Relaxed crystal structures

Cs2Mg(SeO3)2 (R-3m), relaxed in r2SCAN+rVV10:
{"group": "R-3m", "cell": {"a": 5.618, "c": 20.681}, "sites": [["Cs", "6c", 0, 0, 0.1987], ["Mg", "3a", 0, 0, 0], ["Se", "6c", 0, 0, 0.3633], ["O", "18h", 0.1592, 0.8408, 0.6023]]}

CsHgSO4 (C2/m), relaxed in r2SCAN+rVV10:
{"group": "C2/m", "cell": {"a": 10.59, "b": 6.088, "c": 8.129, "beta": 110.82}, "sites": [["Cs", "4i", 0.8054, 0, 0.381], ["Hg", "4i", 0.1195, 0, 0.1034], ["S", "4i", 0.4313, 0, 0.2249], ["O", "4i", 0.3631, 0, 0.0325], ["O", "4i", 0.3173, 0, 0.3035], ["O", "8j", 0.5121, 0.1991, 0.291]]}

Cs3Ta3O6(BO3)2 (P31m), relaxed in r2SCAN+rVV10:
{"group": "P31m", "cell": {"a": 8.928, "c": 3.989}, "sites": [["Cs", "3c", 0.5942, 0, 0.5], ["Ta", "3c", 0.2435, 0, 0.0129], ["B", "2b", "1/3", "2/3", -0.0045], ["O", "3c", 0.2573, 0, 0.4932], ["O", "3c", 0.8296, 0, 0.9962], ["O", "6d", 0.4987, 0.196, 0.9953]]}

CsSbO2 (Pbcm), relaxed in r2SCAN:
{"group": "Pbcm", "cell": {"a": 8.254, "b": 8.182, "c": 5.931}, "sites": [["Cs", "4d", 0.3726, 0.9041, 0.25], ["Sb", "4d", 0.139, 0.3749, 0.25], ["O", "4c", 0.2472, 0.25, 0], ["O", "4d", 0.2853, 0.5505, 0.25]]}

CsAs3O5 (P21/c), relaxed in r2SCAN+rVV10:
{"group": "P2_1/c", "cell": {"a": 10.397, "b": 13.112, "c": 5.086, "beta": 92.25}, "sites": [["Cs", "4e", -0.0923, 0.6201, 0.2684], ["As", "4e", 0.4302, 0.3192, 0.2477], ["As", "4e", 0.3421, 0.551, 0.2534], ["As", "4e", 0.2077, 0.6626, 0.7293], ["O", "4e", 0.3526, 0.2724, -0.0495], ["O", "4e", 0.3139, 0.4146, 0.2944], ["O", "4e", 0.2816, 0.5534, -0.0742], ["O", "4e", 0.203, 0.5829, 0.422], ["O", "4e", 0.0532, 0.6518, 0.7933]]}

Cs2As4O7 (Pmma), relaxed in r2SCAN+rVV10:
{"group": "Pmma", "cell": {"a": 12.189, "b": 5.267, "c": 9.303}, "sites": [["Cs", "2a", 0, 0, 0], ["Cs", "2f", 0.25, 0.5, 0.0904], ["As", "4i", 0.1169, 0, 0.3989], ["As", "4j", 0.0383, 0.5, 0.6852], ["O", "2e", 0.25, 0, 0.3128], ["O", "4j", 0.0887, 0.5, 0.8511], ["O", "8l", 0.0685, 0.2487, 0.2886]]}
